Relaxed structures: InAs0.375P0.625/Zn0.1875Cd0.8125Se on GaSb(110)

Each layer is strained to the substrate's lattice, and an alloy is one quasirandom cell.

A superlattice of the two layers (As12Cd26In32P20Se32Zn6), relaxed in r2SCAN:
128
Lattice="8.6394 0 0 0 12.218 0 0 0 33.4167" pbc="T T T"
As 2.159 4.669 1.031
P 6.481 4.682 1.062
P 2.161 10.718 1.062
P 6.479 10.718 1.088
In 0 12.111 1.123
In 4.32 12.111 1.139
In 4.361 6.116 1.173
In 8.599 6.116 1.18
As 4.335 1.594 3.141
As 8.625 1.591 3.134
In 2.16 3.11 3.131
In 6.481 3.153 3.097
In 2.16 9.182 3.106
P 4.334 7.748 3.153
P 8.627 7.749 3.157
In 6.481 9.226 3.165
As 2.16 4.677 5.247
As 6.481 4.679 5.247
In 0.001 6.228 5.243
In 4.321 6.228 5.243
As 2.161 10.748 5.239
In 4.371 0.027 5.268
In 8.59 0.028 5.27
P 6.481 10.741 5.253
P 4.336 1.577 7.314
P 8.626 1.573 7.323
In 2.16 3.016 7.304
In 6.481 3.062 7.343
P 4.334 7.734 7.323
P 8.627 7.735 7.319
In 2.16 9.158 7.341
In 6.481 9.2 7.308
P 6.482 4.677 9.349
In 0 12.192 9.344
In 4.322 12.19 9.323
As 2.16 4.678 9.358
In 4.369 6.181 9.377
In 8.592 6.183 9.37
P 2.161 10.739 9.356
P 6.48 10.741 9.36
As 4.338 1.559 11.424
In 2.162 3.077 11.442
In 6.48 3.129 11.386
P 4.336 7.735 11.439
P 8.626 7.745 11.423
In 2.164 9.18 11.396
In 6.478 9.227 11.44
As 8.623 1.559 11.457
As 2.156 4.692 13.519
As 6.485 4.692 13.504
In 0 6.235 13.508
In 4.321 6.237 13.542
As 2.163 10.736 13.539
P 6.479 10.725 13.545
In 4.37 0.028 13.577
In 8.592 0.019 13.613
In 2.142 3.005 15.538
In 6.499 3.018 15.54
In 6.496 9.087 15.524
P 4.328 1.63 15.572
P 8.631 7.635 15.648
In 2.143 9.055 15.563
P 8.632 1.548 15.682
P 4.328 7.669 15.674
Cd 4.316 0.015 17.519
Zn 8.636 0.062 17.513
Zn 4.323 6.169 17.491
Zn 8.637 6.157 17.48
Se 2.16 4.755 17.579
Se 6.481 4.755 17.585
Se 2.038 10.771 17.611
Se 6.596 10.772 17.594
Se 0 1.416 19.595
Cd 2.134 3.021 19.624
Cd 6.504 3.017 19.627
Se 0.001 7.48 19.58
Se 4.319 7.512 19.583
Cd 6.498 9.05 19.634
Se 4.318 1.512 19.706
Cd 2.142 9.052 19.651
Se 2.152 4.513 21.802
Se 6.486 4.511 21.805
Cd 4.32 6.04 21.804
Cd 8.638 6.036 21.801
Se 2.16 10.587 21.808
Se 6.48 10.584 21.796
Cd 4.321 12.137 21.816
Cd 8.638 12.144 21.805
Se 4.32 1.512 23.932
Se 8.638 1.413 24.021
Cd 2.133 3.012 23.982
Cd 6.505 3.015 23.99
Se 4.32 7.524 24.021
Se 8.638 7.492 24.017
Cd 2.141 9.058 23.976
Cd 6.497 9.061 23.969
Se 2.159 4.749 25.999
Se 6.479 4.746 26.013
Zn 8.637 6.048 26.01
Zn 4.32 6.062 26.006
Se 2.038 10.748 26.018
Se 6.597 10.745 26.016
Cd 4.318 12.131 26.032
Zn 8.635 12.164 26.005
Se 8.637 1.43 27.973
Cd 2.132 3.026 28.023
Cd 6.503 3.025 28.044
Se 0 7.47 28.018
Se 4.318 7.515 27.995
Se 4.317 1.524 28.124
Cd 2.136 9.045 28.053
Cd 6.501 9.041 28.052
Se 2.156 4.489 30.225
Cd 4.322 6.018 30.201
Cd 8.636 6.012 30.238
Se 2.158 10.588 30.208
Se 6.48 10.58 30.208
Cd 4.323 12.121 30.214
Cd 8.634 12.127 30.157
Se 6.481 4.484 30.252
Se 4.339 1.442 32.392
Se 8.62 1.434 32.356
Cd 2.157 3.01 32.432
Se 4.328 7.591 32.364
Se 8.631 7.6 32.38
Cd 6.483 3.078 32.511
Cd 2.163 9.182 32.47
Cd 6.477 9.197 32.484
